Relaxed surfaces of Ge3TaSi2Na3O14 (P1)

Miller indices refer to the conventional cell with roughly a = 6.6 Å, b = 8.6 Å, c = 5.3 Å, alpha = 91.0°, beta = 92.8°, gamma = 70.8°. A slab's termination, or an adsorbate's site, needn't be the most stable one. Unless it was free, the lattice is the bulk crystal's, which may come from another functional.

A (101) slab (9 Ge, 9 Na, 42 O, 6 Si and 3 Ta atoms), relaxed in r2SCAN with the first 26 atoms held:
69
Lattice="8.642 0 0 2.2709 8.3783 0 0 0 27.0568" pbc="T T F"
O 8.179 7.98 11.357
O 6.313 3.489 11.526
O 3.568 4.427 11.792
Na 5.438 5.86 11.949
Na 9.25 2.537 12.14
Ge 2.555 7.356 12.918
O 1.109 0.534 12.996
O 5.891 8.21 13.011
Si 6.119 3.109 13.067
O 1.304 4.586 13.131
O 7.525 6.005 13.168
O 5.816 1.541 13.315
Ta 7.851 8.033 13.273
O 2.816 2.416 13.445
Ge 3.14 4.238 13.598
Si 2.561 0.863 13.701
O 3.51 6.151 13.732
O 9.709 7.594 13.795
O 7.551 3.323 13.876
O 5.034 4.024 13.882
Ge 8.481 4.824 14.071
Na 5.479 6.423 14.977
O 7.402 7.874 15.17
O 2.457 0.424 15.265
O 2.861 4.312 15.433
O 8.759 5.25 15.699
O 1.382 2.782 7.661
Na 9.151 4.96 7.923
O 4.186 6.973 8.011
Na 3.443 1.646 8.053
Si 0.753 2.358 9.034
O 9.365 7.347 9.047
O 6.782 7.969 8.981
Ge 5.564 6.673 9.083
O 0.486 0.763 9.247
O 4.5 3.378 9.287
O 6.476 5.18 9.283
O 2.335 5.271 9.325
O 6.214 1.507 9.436
O 8.096 3.296 9.472
Ta 2.753 7.238 9.456
Si 8.237 8.324 9.742
Ge 6.277 3.302 9.767
Ge 3.104 3.953 10.213
O 1.875 2.678 10.252
O 4.495 7.019 10.446
Na 8.956 5.65 11.089
O 2.127 7.142 11.254
Na 1.939 6.755 15.93
O 8.824 1.024 16.054
Na 5.636 3.221 16.429
Si 2.633 3.965 17.017
Ge 7.629 8.106 16.951
Ta 1.916 0.549 17.079
O 3.958 6.944 17.105
O 6.424 1.141 17.221
O 2.361 2.395 17.237
O 6.438 5.388 17.213
Si 8.015 1.59 17.349
Ge 8.287 5.019 17.377
O 7.886 3.221 17.505
O 3.806 0.126 17.606
O 4.071 4.249 17.729
O 1.462 4.833 17.792
O 8.552 6.833 17.761
Ge 4.92 5.778 18.146
O 0.366 0.818 18.428
Na 2.498 6.984 19.392
O 4.686 6.285 19.714

A (010) slab (6 Ge, 6 Na, 28 O, 4 Si and 2 Ta atoms), relaxed in r2SCAN with the first 23 atoms held:
46
Lattice="5.2778 0 0 -0.3731 6.5384 0 0 0 31.3059" pbc="T T F"
O 0.621 4.961 12.052
Na 1.118 2.472 12.44
Si 3.94 0.772 12.808
O 3.636 2.403 12.852
O 0.119 0.597 13.536
O 2.359 6.523 13.498
Ge 0.806 5.549 13.804
O 1.716 3.908 14.241
Ge 3.407 3.433 14.28
O 4.497 4.743 14.361
O 3.548 2.291 15.622
O 0.962 6.173 15.648
Na 1.012 1.957 15.657
Na 3.614 6.452 15.731
O 0.124 3.731 17.038
O 2.831 4.559 17.047
Ge 1.171 5.092 16.996
Ta 3.728 2.879 17.584
O 4.843 1.252 17.812
O 2.087 1.894 17.927
O 0.933 5.976 18.501
Si 0.93 1.031 18.679
O 3.899 3.338 19.422
O 1.023 3.276 7.388
Na 3.976 3.307 7.547
O 0.116 0.857 8.697
O 2.863 1.486 8.699
Ge 1.248 2.211 8.669
Ta 3.877 0.021 9.51
O 4.58 4.922 9.65
O 1.898 5.529 9.747
O 1.062 3.048 10.27
Si 0.714 4.654 10.461
O 4.118 0.572 11.218
O 0.811 1.211 20.231
Na 1.187 5.36 20.785
Si 3.874 3.714 21.05
O 3.68 5.351 21.18
O 0.091 3.431 21.626
O 2.595 2.984 21.707
Ge 1.142 1.9 21.823
O 2.205 0.468 22.404
Ge 3.487 6.418 22.684
O 5.111 1.133 22.802
O 3.585 5.518 24.108
Na 0.687 5.9 24.237

A (10-1) slab (9 Ge, 9 Na, 42 O, 6 Si and 3 Ta atoms), relaxed in r2SCAN with the first 25 atoms held:
69
Lattice="8.1736 0 0 2.1701 8.4049 0 0 0 27.1282" pbc="T T F"
O 1.546 0.527 11.442
O 1.738 4.882 11.568
Na 3.17 2.619 11.81
O 6.343 3.997 12.013
Ge 5.788 1.048 12.511
O 7.49 1.108 12.613
Si 2.38 5.458 12.953
O 7.271 7.883 12.979
O 2.502 7.043 13.071
O 3.764 4.634 13.186
Ge 0.913 0.392 13.257
O 1.506 2.246 13.42
O 4.959 2.181 13.585
Ta 5.537 4.141 13.814
O 4.794 8.354 13.831
O 1.331 5.008 14.141
O 6.007 5.964 14.084
Si 6.149 7.572 14.161
O 7.223 3.426 14.501
Ge 8.94 3.38 14.513
O 0.146 0.441 15.024
Na 8.982 7.004 15.001
Na 3.32 1.896 15.344
O 6.883 8.002 15.56
O 4.905 3.952 15.687
Na 8.844 4.572 6.757
O 7.203 5.916 7.157
O 2.537 3.891 7.931
O 4.48 1.971 8.419
Si 7.539 6.407 8.59
Ge 2.796 2.271 8.709
O 1.964 0.678 8.819
O 7.508 7.997 8.941
O 9.008 5.744 9.022
Ge 5.875 1.252 9.366
O 6.669 2.947 9.455
O 7.582 0.656 9.727
Ta 2.414 4.994 9.691
O 6.565 5.839 9.846
O 3.162 6.848 9.826
Si 0.892 0.075 9.957
O 1.998 3.007 10.094
O 4.21 4.397 10.232
Ge 5.92 4.286 10.284
Na 5.757 7.776 10.633
O 5.028 1.317 10.978
Na 8.319 2.763 11.228
Na 6.214 1.741 15.998
O 1.409 3.155 16.151
Ge 0.575 0.055 16.695
O 9.881 7.058 17.01
Si 5.45 4.44 17.158
Ge 6.151 7.831 17.23
O 5.723 6.022 17.281
O 4.328 8.069 17.289
O 4.134 1.305 17.407
O 6.786 3.557 17.495
O 8.047 1.366 17.622
Ta 8.719 3.229 17.804
O 8.801 5.091 18.213
O 4.287 4.041 18.251
O 7.56 7.547 18.307
Si 8.986 6.715 18.385
Ge 3.794 2.381 18.819
O 1.998 2.685 18.865
Na 3.626 6.209 18.998
O 9.79 7.138 19.663
Na 6.198 0.463 20.197
O 4.509 1.86 20.23
